Relaxed structures: Ag2CoAlF7

One point defect at a time was put into Ag2CoAlF7: F vacancy (next to 1 Al); Ag vacancy (4-fold site). The perfect cell has 44 atoms. Its lattice was held, and the atoms relaxed.

Ag2CoAlF7 (Imma), spin-polarized, relaxed in r2SCAN:
{"group": "Imma", "cell": {"a": 7.201, "b": 10.061, "c": 7.67}, "sites": [["Ag", "4a", 0, 0, 0], ["Ag", "4d", 0.25, 0.25, 0.75], ["Al", "4b", 0, 0, 0.5], ["Co", "4c", 0.25, 0.25, 0.25], ["F", "4e", 0, 0.25, 0.1361], ["F", "8h", 0, 0.0833, 0.7117], ["F", "16j", 0.1801, 0.1127, 0.4328]]}

Ag2CoAlF7 (Imma), spin-polarized, relaxed in PBEsol:
{"group": "Imma", "cell": {"a": 7.15, "b": 10.066, "c": 7.687}, "sites": [["Ag", "4a", 0, 0, 0], ["Ag", "4d", 0.25, 0.25, 0.75], ["Al", "4b", 0, 0, 0.5], ["Co", "4c", 0.25, 0.25, 0.25], ["F", "4e", 0, 0.25, 0.139], ["F", "8h", 0, 0.0839, 0.7125], ["F", "16j", 0.1824, 0.113, 0.4331]]}

A neutral F vacancy (next to 1 Al) in Ag2CoAlF7 (Imma), 44-atom cell, spin-polarized, relaxed in r2SCAN:
43
Lattice="7.2009 0 0 0 0 -7.6698 0 10.061 0" pbc="T T T"
Al 3.6 4.903 -7.6
Ag 0 4.32 -7.49
Ag 0 0.341 -7.292
F 2.301 8.885 -7.2
F 4.9 8.885 -7.2
F 2.297 5.995 -6.972
F 4.904 5.995 -6.972
F 0 7.644 -6.595
F 3.6 0.87 -6.244
F 3.6 3.94 -6.061
Ag 1.467 2.368 -5.988
Ag 5.734 2.368 -5.988
Co 1.762 7.49 -5.7
Co 5.439 7.49 -5.7
F 0 4.963 -5.372
F 3.6 7.579 -4.906
F 1.243 9.106 -4.533
F 5.958 9.106 -4.533
Ag 3.6 10.034 -3.964
Ag 3.6 5.118 -3.897
F 1.313 6.505 -3.905
F 5.888 6.505 -3.905
Al 0 10.013 -3.679
F 1.236 1.227 -3.567
F 5.965 1.227 -3.567
Al 0 5.253 -3.636
F 1.306 4.013 -3.39
F 5.895 4.013 -3.39
F 3.6 2.51 -2.99
Co 1.835 2.528 -2.101
Co 5.366 2.528 -2.101
F 0 9.31 -2.108
F 0 5.68 -1.876
F 3.6 9.085 -1.721
F 3.6 5.824 -1.497
Ag 1.711 7.435 -1.522
Ag 5.489 7.435 -1.522
F 0 2.407 -1.338
F 2.297 1.028 -0.789
F 4.904 1.028 -0.789
F 2.323 3.798 -0.6
F 4.878 3.798 -0.6
Al 3.6 10.008 -0.14

A neutral Ag vacancy (4-fold site) in Ag2CoAlF7 (Imma), 44-atom cell, spin-polarized, relaxed in r2SCAN:
{"group": "P2/m", "cell": {"a": 7.201, "b": 10.061, "c": 7.67, "beta": 90.0}, "sites": [["Ag", "1a", 0, 0, 0], ["Ag", "1d", 0.5, 0, 0], ["Ag", "1h", 0.5, 0.5, 0.5], ["Ag", "4o", 0.2436, 0.2586, 0.2548], ["Al", "4o", 0.2524, 0.2492, 0.7516], ["Co", "1b", 0, 0.5, 0], ["Co", "1c", 0, 0, 0.5], ["Co", "1e", 0.5, 0.5, 0], ["Co", "1g", 0.5, 0, 0.5], ["F", "2m", 0.2528, 0, 0.3975], ["F", "2n", 0.2522, 0.5, 0.1081], ["F", "4o", 0.0688, 0.137, 0.6796], ["F", "4o", 0.0737, 0.3598, 0.8302], ["F", "4o", 0.2488, 0.1645, 0.9634], ["F", "4o", 0.2634, 0.3281, 0.5444], ["F", "4o", 0.4326, 0.1328, 0.6876], ["F", "4o", 0.4343, 0.36, 0.827]]}

A neutral Ag vacancy (4-fold site) in Ag2CoAlF7 (Imma), 44-atom cell, spin-polarized, relaxed in PBEsol:
{"group": "P2/m", "cell": {"a": 7.15, "b": 10.066, "c": 7.687, "beta": 90.0}, "sites": [["Ag", "1a", 0, 0, 0], ["Ag", "1d", 0.5, 0, 0], ["Ag", "1h", 0.5, 0.5, 0.5], ["Ag", "4o", 0.2439, 0.2593, 0.2555], ["Al", "4o", 0.2528, 0.249, 0.7518], ["Co", "1b", 0, 0.5, 0], ["Co", "1c", 0, 0, 0.5], ["Co", "1e", 0.5, 0.5, 0], ["Co", "1g", 0.5, 0, 0.5], ["F", "2m", 0.2524, 0, 0.4022], ["F", "2n", 0.251, 0.5, 0.105], ["F", "4o", 0.0673, 0.1364, 0.6799], ["F", "4o", 0.0709, 0.3595, 0.8288], ["F", "4o", 0.2484, 0.1642, 0.9648], ["F", "4o", 0.2652, 0.3282, 0.5437], ["F", "4o", 0.4358, 0.1324, 0.689], ["F", "4o", 0.4367, 0.3599, 0.8275]]}
